Relaxed structures: amorphous Ge20Si6Se40Te34

A learned potential made each cell by melting and quenching, and DFT then relaxed it at 0 K.

A cell of the glass, with its volume free (20 Ge, 40 Se, 6 Si and 34 Te atoms), relaxed in r2SCAN+rVV10:
100
Lattice="14.8279 0 0 0 14.8279 0 0 0 14.8279" pbc="T T T"
Si 6.242 7.745 0.097
Se 12.046 5.789 0.171
Se 14.06 2.277 0.454
Te 2.636 11.047 0.736
Se 8.399 7.745 0.849
Si 7.928 9.994 0.887
Ge 12.059 0.565 1
Ge 2.031 0.13 1.589
Se 7.28 4.396 1.598
Se 4.643 7.184 1.627
Se 8.329 14.645 1.643
Te 10.677 2.73 1.728
Ge 0.313 11.68 1.698
Te 1.392 2.593 1.929
Ge 9.174 12.516 2.06
Ge 12.845 6.525 2.29
Te 12.281 9.117 2.423
Se 4.173 14.355 2.382
Si 5.815 5.621 2.785
Se 0.327 13.794 2.808
Te 0.37 5.724 2.979
Se 7.75 10.831 2.995
Te 11.458 12.739 3.265
Ge 9.539 1.039 3.501
Se 4.05 4.292 3.506
Te 14.605 9.949 3.617
Te 7.108 2.54 3.704
Te 3.62 10.419 3.744
Se 11.543 5.493 3.995
Ge 3.646 13.026 4.322
Se 6.952 6.636 4.482
Ge 13.62 4.538 4.712
Te 13.491 1.897 4.829
Te 10.564 8.642 5.18
Ge 10.972 11.214 5.331
Ge 7.338 4.548 5.536
Te 5.976 13.057 5.49
Se 5.369 9.943 5.62
Si 3.727 4.726 5.718
Te 1.645 14.051 5.744
Se 2.84 6.831 5.786
Te 5.943 0.975 6.065
Se 2.188 3.077 6.06
Te 13.26 11.805 6.538
Te 8.98 12.063 6.633
Se 9.396 4.455 6.674
Se 13.938 5.519 6.849
Se 5.521 4.316 7.107
Te 12.372 1.993 7.321
Te 8.604 9.071 7.304
Se 2.007 10.43 7.356
Ge 0.777 4.092 7.708
Te 8.28 0.266 7.754
Ge 4.374 10.035 7.798
Si 2.657 7.14 8.048
Ge 9.18 6.487 8.078
Te 2.698 13.579 8.215
Se 1.008 8.634 8.524
Se 11.459 7.081 8.683
Se 4.607 7.947 8.936
Te 4.201 1.018 8.985
Te 12.248 12.087 9.047
Te 14.535 2.146 9.07
Te 5.742 11.878 9.072
Se 2.12 5.3 9.269
Te 10.771 14.515 9.5
Se 7.644 5.626 9.797
Te 7.848 1.591 10.15
Te 9.378 10.517 10.112
Se 10.861 3.739 10.486
Ge 11.755 5.944 10.714
Te 0.235 11.731 10.898
Se 4.824 3.95 10.975
Te 6.832 10.209 11
Se 4.048 0.227 11.447
Si 9.113 4.922 11.382
Se 13.963 5.93 11.566
Te 2.908 11.455 11.582
Te 9.791 13.046 11.716
Te 7.151 14.231 11.683
Te 13.341 0.1 11.986
Se 2.943 8.976 12.131
Se 1.357 3.027 12.22
Se 10.137 6.762 12.266
Ge 3.646 2.436 12.379
Se 5.824 6.76 12.923
Se 8.223 3.596 13.028
Ge 5.98 4.376 13.016
Se 12.438 9.157 12.954
Ge 14.301 10.617 13.146
Ge 0.374 1.191 13.406
Te 11.465 1.603 13.485
Ge 13.467 7.099 13.592
Ge 1.461 9.361 13.931
Se 2.063 14.468 14.081
Se 4.738 2.952 14.457
Se 5.952 9.977 14.531
Se 0.736 7.247 14.742
Se 9.49 11.364 14.786
Se 13.575 12.153 14.817

A cell of the glass, with its volume free (20 Ge, 40 Se, 6 Si and 34 Te atoms), relaxed in r2SCAN+rVV10:
100
Lattice="14.9775 0 0 0 14.9775 0 0 0 14.9775" pbc="T T T"
Ge 3.278 6.444 0.039
Te 7.267 6.107 0.061
Te 5.828 10.153 0.166
Si 12.039 10.925 0.276
Se 11.843 8.668 0.589
Te 1.001 7.186 0.785
Se 10.04 11.715 1.001
Se 2.623 0.464 1.064
Ge 9.644 9.369 1.244
Si 1.011 2.083 1.385
Se 13.803 11.869 1.395
Se 10.42 0.415 1.832
Te 5.214 6.832 1.769
Te 13.281 5.408 1.918
Se 6.838 13.524 2.178
Se 14.065 1.269 2.333
Se 2.117 3.533 2.675
Ge 8.412 0.138 3.011
Te 11.253 3.951 3.106
Se 7.459 2.321 3.205
Ge 0.318 4.94 3.491
Te 4.075 10.36 3.494
Se 9.21 9.254 3.581
Te 1.665 7.133 3.942
Te 8.178 6.992 4.108
Te 13.749 9.719 4.24
Te 2.298 12.336 4.174
Ge 6.593 13.301 4.542
Ge 14.4 1.7 4.66
Ge 6.069 1.918 5.113
Se 4.428 3.629 5.197
Te 10.186 5.461 5.162
Se 8.743 14.173 5.17
Se 4.883 14.844 5.207
Se 1.345 0.384 5.315
Te 11.865 11.59 5.252
Te 5.957 10.914 5.399
Se 12.47 0.627 5.525
Se 14.65 3.88 5.538
Te 13.062 7.593 5.813
Se 1.651 11.389 6.433
Te 2.088 6.635 6.624
Te 10.387 10.196 7.004
Se 7.24 2.568 7.076
Si 5.499 4.052 7.168
Se 5.931 6.297 7.326
Ge 0.683 14.947 7.539
Ge 12.57 1.281 7.828
Te 14.906 7.983 7.841
Se 7.272 12.669 7.9
Te 14.1 12.898 8.059
Te 11.066 3.312 8.276
Ge 3.114 12.099 8.255
Te 13.176 5.587 8.501
Te 9.122 6.793 8.5
Se 14.763 1.872 8.579
Se 2.633 14.462 8.877
Se 4.207 3.726 9.023
Se 12.043 14.201 8.956
Te 11.977 9.789 9.273
Ge 5.408 12.245 9.334
Se 9.152 0.561 9.378
Ge 4.816 6.001 9.422
Ge 11.401 7.249 9.644
Se 3.153 7.726 9.55
Si 7.892 13.711 9.85
Se 1.863 10.904 9.871
Te 8.239 5.042 10.54
Ge 0.95 13.134 10.494
Se 5.758 10.262 10.618
Se 5.831 14.206 10.712
Se 9.154 12.21 11.022
Te 1.541 4.635 11.184
Se 6.186 6.326 11.307
Te 11.259 3.22 11.451
Ge 9.346 1.453 11.588
Ge 2.196 7.116 11.648
Te 14.878 8.295 11.98
Si 7.471 10.98 11.967
Se 2.845 1.465 12.239
Te 6.981 2.428 12.165
Te 11.3 7.362 12.287
Se 8.527 9.009 12.428
Te 13.563 5.925 12.629
Te 3.219 12.891 12.76
Se 3.873 7.826 13.138
Se 12.544 11.487 13.078
Se 9.897 14.826 13.228
Si 2.147 3.393 13.262
Se 14.624 14.62 13.613
Te 1.681 10.866 13.8
Ge 1.996 14.896 13.824
Se 6.925 12.095 13.865
Ge 14.498 12.312 14.143
Te 10.755 3.743 14.251
Se 0.204 3.032 14.418
Se 3.918 4.184 14.391
Ge 7.857 8.613 14.691
Ge 9.554 1.534 14.865
Te 6.968 2.007 14.935

A cell of the glass, with its volume free (20 Ge, 40 Se, 6 Si and 34 Te atoms), relaxed in r2SCAN+rVV10:
100
Lattice="14.8387 0 0 0 14.8387 0 0 0 14.8387" pbc="T T T"
Te 3.42 1.574 0.181
Se 14.02 1.793 0.245
Ge 10.73 10.44 0.247
Te 0.479 11.042 0.486
Ge 2.95 13.888 0.506
Si 11.792 1.906 0.779
Se 10.78 14.684 0.754
Te 6.75 6.351 0.874
Te 2.325 5.037 1.117
Te 6.455 12.021 1.069
Se 8.965 9.248 1.354
Te 5.715 1.492 1.675
Te 14.485 5.33 1.75
Te 2.956 7.595 1.917
Te 8.728 4.781 2.042
Si 14.154 2.869 2.255
Se 11.483 11.504 2.31
Te 5.118 10.122 2.644
Ge 0.673 12.3 2.746
Se 2.806 13.382 2.826
Se 11.962 2.764 2.915
Si 10.457 9.579 3.041
Se 13.706 13.835 3.012
Se 11.936 7.819 3.057
Te 6.614 7.78 3.475
Se 0.997 2.153 3.629
Te 4.94 4.498 3.646
Te 9.662 13.952 3.562
Se 4.632 1.975 3.938
Se 8.493 1.468 4.001
Ge 14.509 6.925 4.434
Se 0.568 10.569 4.36
Te 7.651 4.892 4.629
Ge 14.668 0.348 4.683
Te 6.544 11.638 4.763
Te 2.386 7.445 4.931
Se 9.766 9.645 5.22
Ge 11.436 7.953 5.375
Se 14.162 4.782 5.504
Te 3.29 5.007 5.837
Te 10.592 5.495 5.942
Se 1.331 13.911 6.038
Se 12.952 1.204 6.105
Si 8.212 0.945 6.21
Te 6.092 9.336 6.229
Se 12.472 11.996 6.23
Te 8.787 13.266 6.226
Ge 14.802 11.917 6.277
Se 13.399 8.288 6.65
Te 5.989 1.448 7.328
Ge 13.081 5.809 7.475
Se 9.639 2.154 7.561
Se 1.554 1.797 7.928
Se 7.106 5.236 7.97
Ge 11.601 13.58 7.977
Si 14.154 1.252 8.08
Se 3.953 7.983 8.111
Ge 9.319 6.029 8.158
Se 1.078 5.702 8.271
Te 0.95 10.574 8.284
Ge 7.646 2.982 8.602
Se 9.367 8.3 8.743
Te 6.656 10.836 8.847
Se 13.326 3.07 9.249
Te 2.953 12.33 9.31
Ge 0.815 3.546 9.351
Se 4.232 4.257 9.423
Ge 3.006 6.321 9.523
Ge 12.88 10.303 9.537
Se 10.509 11.724 9.481
Te 13.904 14.028 9.499
Se 10.482 5.024 9.938
Ge 4.998 9.155 9.923
Se 7.96 14.014 10.297
Ge 10.625 7.351 10.61
Se 12.868 7.922 10.575
Se 7.879 3.033 10.965
Te 5.975 12.484 11.124
Te 4.302 0.911 11.154
Se 6.119 7.467 11.192
Si 3.719 3.365 11.442
Te 3.299 10.586 11.36
Te 11.618 0.263 11.546
Ge 6.899 0.944 11.464
Se 2.24 6.978 11.647
Ge 11.327 12.505 11.59
Se 1.417 3.296 11.653
Se 13.395 11.437 11.781
Ge 4.363 6.76 12.662
Te 9.181 7.38 12.807
Se 4.804 4.43 13.18
Te 9.466 11.829 13.304
Ge 9.845 0.75 13.515
Se 7.44 0.575 13.767
Te 0.915 13.297 13.839
Se 10.544 3.03 14.084
Te 11.317 6.477 14.234
Se 4.592 12.482 14.302
Se 4.371 8.313 14.389
Te 12.708 8.856 14.418

A cell of the glass, with its volume free (20 Ge, 40 Se, 6 Si and 34 Te atoms), relaxed in r2SCAN+rVV10:
100
Lattice="14.788 0 0 0 14.788 0 0 0 14.788" pbc="T T T"
Se 9.245 7.648 0.11
Se 11.37 10.386 0.268
Se 11.242 1.651 0.825
Ge 8.858 1.988 0.802
Te 3.594 2.133 0.927
Se 6.245 8.583 0.967
Te 3.092 11.585 1.211
Ge 4.098 7.612 1.356
Se 8.445 4.236 1.55
Se 0.971 5.381 1.715
Te 11.56 4.94 2.191
Se 14.614 1.18 2.264
Te 4.622 5.214 2.333
Se 7.758 0.553 2.377
Te 2.381 9.18 2.517
Se 14.213 11.991 2.744
Ge 13.796 6.022 2.86
Se 10.736 12.998 2.922
Ge 2.105 1.508 2.982
Se 13.761 8.379 3.269
Si 0.06 14.057 3.521
Te 9.949 8.407 3.565
Te 6.952 11.674 3.608
Ge 2.364 5.195 3.697
Se 2.301 14.094 3.938
Ge 9.4 14.699 3.986
Si 12.52 12.418 4.253
Se 13.628 4.499 4.7
Se 2.327 3.024 4.786
Ge 8.103 9.734 4.854
Te 7.846 5.789 5.019
Ge 12.119 8.668 4.958
Te 10.464 2.016 5.137
Te 6.112 8.007 5.096
Te 4.441 11.031 5.069
Te 5.51 4.305 5.308
Te 2.073 7.264 5.28
Se 13.457 14.192 5.355
Se 8.204 13.749 5.84
Se 12.292 10.862 5.918
Te 1.573 10.356 6.154
Ge 13.944 5.621 6.701
Se 12.399 7.424 7.02
Te 4.314 0.066 7.117
Ge 9.522 0.549 7.066
Te 7.916 9.392 7.39
Te 1.546 0.194 7.458
Te 5.045 12.254 7.513
Se 5.606 3.2 7.656
Se 1.328 5.54 7.741
Te 12.958 3.429 7.99
Te 9.203 4.441 8.023
Se 11.207 14.287 8.426
Ge 2.047 9.652 8.54
Te 4.342 8.39 8.74
Se 9.946 10.476 8.754
Te 8.345 1.942 9.088
Ge 0.476 3.793 9.379
Te 5.997 4.908 9.531
Te 11.359 4.834 9.739
Te 0.13 8.328 9.749
Te 1.22 1.325 9.927
Se 2.025 11.586 9.979
Se 13.427 12.335 10.134
Ge 10.05 0.281 10.343
Se 8.12 7.492 10.368
Se 5.118 10.085 10.511
Te 3.532 5.443 10.604
Si 9.521 9.309 10.635
Se 8.119 13.692 10.801
Se 4.122 13.972 10.841
Ge 0.065 10.623 10.925
Te 5.116 1.544 10.966
Te 11.703 8.295 11.36
Se 11.471 12.079 11.425
Te 14.611 5.115 11.592
Ge 6.732 8.854 11.735
Se 11.486 1.265 11.939
Se 8.429 10.419 12.323
Te 3.35 3.187 12.361
Se 10.324 4.61 13.032
Si 7.839 14.24 13.021
Ge 4.179 13.307 13.145
Se 6.697 5.335 13.35
Se 14.674 10.513 13.285
Te 7.442 1.894 13.394
Se 3.288 11.119 13.441
Ge 12.627 11.666 13.49
Te 14.017 3.246 13.58
Ge 5.84 7.565 13.639
Se 3.49 7.268 13.833
Si 11.308 0.101 13.928
Ge 11.349 8.296 13.901
Se 6.331 12.928 14.097
Se 9.614 13.393 14.186
Te 2.405 0.069 14.277
Se 13.338 7.042 14.341
Si 8.729 5.478 14.391
Se 13.215 13.763 14.443
Ge 12.215 4.926 14.479

A cell of the glass, with its volume free (20 Ge, 40 Se, 6 Si and 34 Te atoms), relaxed in r2SCAN+rVV10:
100
Lattice="15.0749 0 0 0 15.0749 0 0 0 15.0749" pbc="T T T"
Se 11.435 12.778 0.179
Se 7.99 2.059 0.279
Ge 6.836 11.274 0.366
Te 7.534 13.775 0.437
Te 0.341 14.826 0.356
Te 6.474 7.123 0.614
Te 10.848 7.313 0.973
Se 2.549 7.949 1.132
Se 11.587 3.241 1.16
Te 14.604 5.105 1.22
Se 5.285 5.126 1.65
Ge 0.15 12.631 1.702
Si 9.626 2.296 1.86
Te 4.281 15.07 2.032
Ge 13.114 7.007 2.219
Te 14.711 1.431 2.424
Ge 10.752 5.135 2.416
Se 6.218 10.769 2.606
Se 2.112 11.687 2.645
Se 10.469 0.375 2.736
Ge 3.547 6.418 2.7
Se 14.187 9.025 2.657
Ge 8.812 13.701 2.716
Ge 6.487 8.424 2.873
Te 2.769 2.498 3.126
Se 8.832 3.998 3.226
Se 9.97 11.65 3.154
Se 13.467 12.933 3.301
Te 5.577 2.037 3.467
Se 8.449 7.547 3.972
Se 12.274 5.794 4.125
Se 4.648 7.852 4.263
Si 14.472 14.763 4.257
Te 2.163 4.996 4.373
Se 7.697 13.815 4.838
Ge 1.635 11.963 4.995
Te 14.836 8.257 5.071
Si 9.018 11.992 5.204
Se 1.334 14.33 5.365
Se 13.147 1 5.58
Te 6.254 4.442 5.736
Si 8.579 8.485 6.037
Se 7.506 10.489 6.042
Te 3.972 11.293 5.99
Se 4.371 0.185 6.124
Te 14.655 10.756 6.132
Te 7.808 2.188 6.308
Se 10.846 8.535 6.317
Se 10.773 12.44 6.635
Te 3.907 3.816 7.075
Te 2.47 8.019 7.246
Si 5.998 0.909 7.542
Se 14.6 4.844 7.542
Ge 4.438 13.335 7.562
Se 7.574 7.217 7.673
Ge 10.871 10.356 7.815
Ge 13.959 0.682 7.854
Te 0.039 7.251 8.245
Se 14.112 13.431 8.191
Te 6.917 13.812 8.45
Se 1.026 1.578 8.479
Se 12.3 1.966 9.026
Se 12.897 10.142 8.979
Te 4.915 2.407 9.268
Te 4.341 8.148 9.272
Te 10.614 0.116 9.398
Ge 0.406 3.693 9.433
Se 9.074 10.641 9.373
Ge 8.499 8.384 9.573
Te 1.473 11.394 9.624
Ge 12.264 12.541 9.598
Te 9.071 3.558 9.71
Te 3.155 13.518 9.829
Se 2.304 4.905 10.269
Se 10.397 7.256 10.426
Te 2.666 9.401 11.062
Ge 9.098 5.521 11.378
Se 6.976 8.416 11.409
Te 7.554 2.2 11.528
Se 6.753 6.087 11.521
Te 14.109 3.782 11.63
Te 13.6 13.555 11.913
Ge 11.116 14.59 11.929
Se 9.29 13.039 12.081
Si 1.076 5.171 12.193
Se 11.843 10.075 12.84
Se 0.411 7.269 12.935
Te 4.992 14.728 12.912
Ge 9.357 2.474 13.414
Se 11.411 1.223 13.492
Te 5.124 10.693 13.538
Te 10.246 4.907 13.6
Ge 10.132 11.498 13.718
Se 2.502 4.619 13.904
Ge 13.082 11.825 13.851
Te 3.322 12.695 13.857
Se 8.66 9.913 14.644
Te 4.086 1.456 14.761
Ge 1.298 6.387 14.962
Se 14.984 11.028 14.996

A cell of the glass, with its volume free (20 Ge, 40 Se, 6 Si and 34 Te atoms), relaxed in r2SCAN+rVV10:
100
Lattice="14.8731 0 0 0 14.8731 0 0 0 14.8731" pbc="T T T"
Se 9.709 5.826 0.018
Se 1.736 1.456 0.287
Te 9.78 1.73 0.408
Si 13.551 5.586 0.464
Se 0.999 5.58 0.63
Te 11.478 12.858 0.649
Se 5.653 2.126 0.688
Se 12.765 3.503 0.786
Se 7.064 13.459 1.016
Te 14.043 9.399 1.167
Se 8.228 10.128 1.651
Ge 9.077 12.355 1.663
Te 4.727 8.124 1.992
Ge 1.794 0.285 2.334
Te 7.162 4.873 2.307
Te 12.699 7.136 2.3
Ge 1.685 8.807 2.3
Se 0.071 13.566 2.647
Te 12.443 11.174 2.663
Se 3.908 14.069 2.701
Ge 5.214 1.17 2.81
Se 2.302 11.078 3.158
Ge 13.122 3.641 3.298
Se 10.816 4.794 3.498
Te 7 7.316 3.483
Se 12.112 1.348 3.681
Se 7.355 1.068 3.887
Se 1.129 1.945 3.891
Te 9.804 13.02 4.135
Ge 14.176 0.419 4.174
Se 4.251 2.842 4.214
Te 4.331 9.859 4.18
Ge 6.596 3.319 4.324
Te 0.93 7.915 4.713
Te 5.866 12.318 4.871
Te 9.593 10.47 5.065
Si 10.885 5.357 5.671
Te 0.78 10.386 5.973
Se 9.149 6.853 6.066
Se 12.768 6.512 6.307
Se 14.268 14.315 6.366
Se 14.745 3.514 6.511
Se 7.349 3.507 6.58
Te 7.225 10.682 6.56
Te 6.248 14.507 6.953
Te 10.573 14.587 7.083
Se 10.962 3.622 7.165
Si 7.552 5.68 7.215
Se 5.666 6.992 7.235
Te 2.528 13.179 7.318
Si 13.002 4.605 7.538
Ge 0.147 1.373 7.584
Te 2.707 1.082 7.775
Te 11.156 10.027 7.89
Te 2.28 7.319 7.987
Te 0.152 9.066 8.378
Ge 10.775 12.524 8.631
Te 4.883 12.833 8.726
Ge 8.443 14.848 8.658
Si 6.297 7.181 9.444
Te 2.296 3.964 9.483
Se 7.917 5.542 9.465
Se 13.837 1.359 9.644
Se 13.376 5.26 9.679
Se 6.902 9.364 9.742
Se 12.912 12.907 9.703
Se 8.843 12.812 9.947
Se 5.424 2.42 10.024
Te 9.409 2.116 10.182
Ge 14.772 3.442 10.304
Ge 2.888 7.622 10.492
Te 12.016 9.683 10.593
Te 2.849 10.323 10.588
Te 10.363 7.446 10.767
Se 4.902 6.534 11.119
Ge 3.417 2.507 11.349
Te 2.677 0.002 11.541
Ge 7.199 2.13 11.549
Se 10.805 3.848 11.797
Te 0.308 11.341 11.914
Ge 6.628 9.696 12.112
Se 1.317 7.164 12.192
Te 12.381 12.765 12.249
Se 6.858 0.054 12.622
Se 14.83 3.288 12.659
Te 4.363 10.732 12.86
Se 8.215 11.311 12.856
Se 7.169 3.972 13.024
Te 13.355 0.31 13.224
Ge 1.54 4.997 13.229
Se 3.671 3.947 13.276
Se 13.18 6.484 13.266
Ge 10.903 7.114 13.281
Se 7.333 7.945 13.577
Ge 1.07 14.694 13.573
Ge 9.45 3.781 13.68
Se 10.942 9.262 14.284
Si 8.692 9.646 14.329
Te 1.259 12.18 14.347
Ge 7.442 0.687 14.839
